Relaxed surfaces of ZrOsAl (Amm2)

Miller indices refer to the conventional cell with roughly a = 8.4 Å, b = 5.4 Å, c = 9.1 Å. A slab's termination, or an adsorbate's site, needn't be the most stable one. Unless it was free, the lattice is the bulk crystal's, which may come from another functional.

A (011) slab (8 Al, 8 Os and 8 Zr atoms, net moment 1.7 μB), relaxed in r2SCAN with the first 11 atoms held:
24
Lattice="5.2764 0 0 0 8.4032 0 0 0 23.3973" pbc="T T F"
Zr 5.272 1.517 9.837
Zr 5.272 6.886 9.837
Al 1.331 4.202 10.555
Os 4.028 4.202 10.56
Al 2.738 2.086 11.311
Al 2.738 6.317 11.311
Os 1.405 0 12.087
Os 4.076 0 12.111
Zr 0.056 2.539 12.871
Al 2.7 4.202 12.907
Zr 0.056 5.864 12.871
Os 1.557 0 7.674
Os 4.379 0 7.802
Al 0.098 4.202 8.26
Zr 2.702 2.5 8.357
Zr 2.702 5.903 8.357
Os 2.651 0 9.831
Zr 2.69 1.516 14.316
Zr 2.69 6.887 14.316
Os 0.116 0 14.473
Os 1.255 4.202 14.928
Al 3.886 4.202 15.225
Al 0.193 2.067 15.76
Al 0.193 6.336 15.76

A (011) slab (8 Al, 8 Os and 8 Zr atoms, net moment 1.7 μB), relaxed in r2SCAN with the first 12 atoms held:
24
Lattice="5.2764 0 0 0 8.4032 0 0 0 23.3973" pbc="T T F"
Os 1.557 0 6.424
Os 4.379 0 6.552
Al 0.098 4.202 7.01
Zr 2.702 2.5 7.106
Zr 2.702 5.903 7.106
Os 2.651 0 8.581
Zr 5.272 1.517 8.587
Zr 5.272 6.886 8.587
Al 1.331 4.202 9.305
Os 4.028 4.202 9.31
Al 2.738 2.086 10.061
Al 2.738 6.317 10.061
Os 1.364 0 10.887
Os 4.104 0 10.932
Zr 0.047 2.535 11.634
Al 2.771 4.202 11.622
Zr 0.047 5.868 11.634
Zr 2.679 1.525 13.094
Zr 2.679 6.878 13.094
Os 0.118 0 13.277
Os 1.27 4.202 13.644
Al 3.893 4.202 13.962
Al 0.191 2.086 14.531
Al 0.191 6.317 14.531

A (011) slab (8 Al, 8 Os and 8 Zr atoms, net moment 1.5 μB), relaxed in r2SCAN with the first 12 atoms held:
24
Lattice="5.2764 0 0 0 8.4032 0 0 0 23.3973" pbc="T T F"
Al 0.193 2.067 6.387
Al 0.193 6.336 6.387
Al 3.886 4.202 6.922
Os 1.255 4.202 7.22
Os 0.116 0 7.675
Zr 2.69 1.516 7.831
Zr 2.69 6.887 7.831
Al 2.7 4.202 9.24
Zr 0.056 2.539 9.276
Zr 0.056 5.864 9.276
Os 4.076 0 10.036
Os 1.405 0 10.061
Al 2.75 2.114 10.839
Al 2.75 6.289 10.839
Al 1.299 4.202 11.692
Os 3.992 4.202 11.677
Os 2.647 0 12.306
Zr 5.276 1.527 12.329
Zr 5.276 6.876 12.329
Zr 2.699 2.495 13.808
Zr 2.699 5.908 13.808
Al 0.092 4.202 13.974
Os 4.374 0 14.344
Os 1.558 0 14.475

A (011) slab with H added as an adsorbate (16 Al, 1 H, 16 Os and 16 Zr atoms, net moment 1.7 μB), relaxed in r2SCAN with the first 24 atoms held:
49
Lattice="5.2764 8.4032 0 -5.2764 8.4032 0 0 0 23.3973" pbc="T T F"
Al 0.193 2.067 6.387
Al 0.193 6.336 6.387
Al 0.193 10.47 6.387
Al 0.193 14.739 6.387
Al -1.39 4.202 6.922
Al -1.39 12.605 6.922
Os 1.255 4.202 7.22
Os 1.255 12.605 7.22
Os -5.16 8.403 7.675
Os 0.116 8.403 7.675
Zr -2.587 6.887 7.831
Zr 2.69 6.887 7.831
Zr -2.587 9.92 7.831
Zr 2.69 9.92 7.831
Al -2.576 4.202 9.24
Al -2.576 12.605 9.24
Zr 0.056 2.539 9.276
Zr 0.056 5.864 9.276
Zr 0.056 10.942 9.276
Zr 0.056 14.268 9.276
Os -1.201 8.403 10.036
Os 4.076 8.403 10.036
Os -3.872 8.403 10.061
Os 1.405 8.403 10.061
Al -2.525 6.29 10.829
Al 2.751 10.517 10.829
Al 2.746 6.288 10.856
Al -2.531 10.518 10.856
Os -1.256 12.605 11.605
Os -1.298 4.202 11.706
Al 1.301 4.202 11.7
Al 1.303 12.605 11.659
Zr 0.011 1.528 12.333
Zr 0.011 6.875 12.333
Os -2.621 8.389 12.31
Os 2.655 8.417 12.31
Zr -0.016 9.935 12.332
Zr -0.016 15.274 12.332
Zr -2.578 5.909 13.79
Zr 2.698 10.897 13.79
Zr 2.702 5.857 13.857
Zr -2.574 10.949 13.857
Al 0.022 12.605 13.925
Al 0.086 4.202 13.979
Os -0.89 8.387 14.346
Os 4.386 8.419 14.346
Os -3.709 8.447 14.467
Os 1.567 8.36 14.467
H -1.694 12.605 14.882

A (011) slab with H added as an adsorbate (16 Al, 1 H, 16 Os and 16 Zr atoms, net moment 3.1 μB), relaxed in r2SCAN with the first 24 atoms held:
49
Lattice="5.2764 8.4032 0 -5.2764 8.4032 0 0 0 23.3973" pbc="T T F"
Os -3.719 8.403 6.424
Os 1.557 8.403 6.424
Os -0.897 8.403 6.552
Os 4.379 8.403 6.552
Al 0.098 4.202 7.01
Al 0.098 12.605 7.01
Zr -2.575 5.903 7.106
Zr 2.702 5.903 7.106
Zr -2.575 10.904 7.106
Zr 2.702 10.904 7.106
Zr -0.004 1.517 8.587
Zr -0.004 6.886 8.587
Os -2.625 8.403 8.581
Os 2.651 8.403 8.581
Zr -0.004 9.921 8.587
Zr -0.004 15.289 8.587
Os -1.248 4.202 9.31
Al 1.331 4.202 9.305
Os -1.248 12.605 9.31
Al 1.331 12.605 9.305
Al -2.538 6.317 10.061
Al 2.738 6.317 10.061
Al -2.538 10.489 10.061
Al 2.738 10.489 10.061
Os -3.904 8.403 10.929
Os -1.176 8.403 10.928
Os 1.366 8.403 10.909
Os 4.106 8.403 10.897
Zr 0.043 2.502 11.631
Al -2.498 4.212 11.622
Zr 0.057 5.839 11.631
Zr 0.057 10.967 11.631
Al -2.498 12.594 11.622
Zr 0.043 14.304 11.631
Zr -2.572 6.885 13.074
Zr 2.69 6.856 13.093
Zr -2.572 9.921 13.074
Zr 2.69 9.951 13.093
Os 0.08 8.403 13.256
Os -5.212 8.403 13.358
Os 1.301 4.282 13.654
Os 1.301 12.524 13.654
Al -1.363 4.215 13.962
Al -1.363 12.592 13.962
H 3.819 8.403 14.226
Al 0.287 2.15 14.514
Al 0.185 6.347 14.539
Al 0.185 10.46 14.539
Al 0.287 14.656 14.514

A (011) slab with H added as an adsorbate (16 Al, 1 H, 16 Os and 16 Zr atoms, net moment 2.3 μB), relaxed in r2SCAN with the first 24 atoms held:
49
Lattice="5.2764 8.4032 0 -5.2764 8.4032 0 0 0 23.3973" pbc="T T F"
Al 0.193 2.067 6.387
Al 0.193 6.336 6.387
Al 0.193 10.47 6.387
Al 0.193 14.739 6.387
Al -1.39 4.202 6.922
Al -1.39 12.605 6.922
Os 1.255 4.202 7.22
Os 1.255 12.605 7.22
Os -5.16 8.403 7.675
Os 0.116 8.403 7.675
Zr -2.587 6.887 7.831
Zr 2.69 6.887 7.831
Zr -2.587 9.92 7.831
Zr 2.69 9.92 7.831
Al -2.576 4.202 9.24
Al -2.576 12.605 9.24
Zr 0.056 2.539 9.276
Zr 0.056 5.864 9.276
Zr 0.056 10.942 9.276
Zr 0.056 14.268 9.276
Os -1.201 8.403 10.036
Os 4.076 8.403 10.036
Os -3.872 8.403 10.061
Os 1.405 8.403 10.061
Al 2.74 6.284 10.839
Al 2.74 10.522 10.839
Al -2.514 6.304 10.854
Al -2.514 10.503 10.854
Os -1.271 4.196 11.666
Al 1.317 4.199 11.705
Os -1.271 12.61 11.666
Al 1.317 12.608 11.705
Zr -0.016 1.539 12.312
Os 2.67 8.403 12.284
Zr -0.016 15.267 12.312
Zr 0.025 6.884 12.351
Os -2.634 8.403 12.355
Zr 0.025 9.922 12.351
Zr 2.708 5.911 13.817
Zr -2.566 5.96 13.817
Zr -2.566 10.847 13.817
Zr 2.708 10.895 13.817
Al 0.09 4.192 13.969
Al 0.09 12.614 13.969
Os -0.818 8.403 14.361
Os 4.285 8.403 14.387
Os -3.835 8.403 14.456
Os 1.677 8.403 14.563
H 0.249 8.403 15.786

A (011) slab (16 Al, 16 Os and 16 Zr atoms, net moment 2.8 μB), relaxed in r2SCAN with the first 24 atoms held:
48
Lattice="5.2764 8.4032 0 -5.2764 8.4032 0 0 0 23.3973" pbc="T T F"
Al 0.193 2.067 6.387
Al 0.193 6.336 6.387
Al 0.193 10.47 6.387
Al 0.193 14.739 6.387
Al -1.39 4.202 6.922
Al -1.39 12.605 6.922
Os 1.255 4.202 7.22
Os 1.255 12.605 7.22
Os -5.16 8.403 7.675
Os 0.116 8.403 7.675
Zr -2.587 6.887 7.831
Zr 2.69 6.887 7.831
Zr -2.587 9.92 7.831
Zr 2.69 9.92 7.831
Al -2.576 4.202 9.24
Al -2.576 12.605 9.24
Zr 0.056 2.539 9.276
Zr 0.056 5.864 9.276
Zr 0.056 10.942 9.276
Zr 0.056 14.268 9.276
Os -1.201 8.403 10.036
Os 4.076 8.403 10.036
Os -3.872 8.403 10.061
Os 1.405 8.403 10.061
Al -2.526 6.291 10.838
Al 2.75 6.289 10.837
Al -2.527 10.517 10.837
Al 2.75 10.516 10.838
Os -1.286 4.202 11.675
Al 1.297 4.202 11.689
Os -1.288 12.605 11.688
Al 1.299 12.605 11.689
Zr -0.001 1.526 12.328
Zr -0.001 6.877 12.328
Os -2.635 8.404 12.307
Os 2.642 8.403 12.307
Zr 0 9.931 12.329
Zr 0 15.279 12.329
Zr -2.575 5.908 13.805
Zr 2.7 5.904 13.803
Zr -2.576 10.903 13.803
Zr 2.701 10.898 13.805
Al 0.09 4.202 13.972
Al 0.101 12.605 13.977
Os -0.906 8.404 14.342
Os 4.371 8.402 14.342
Os -3.719 8.405 14.479
Os 1.557 8.401 14.479
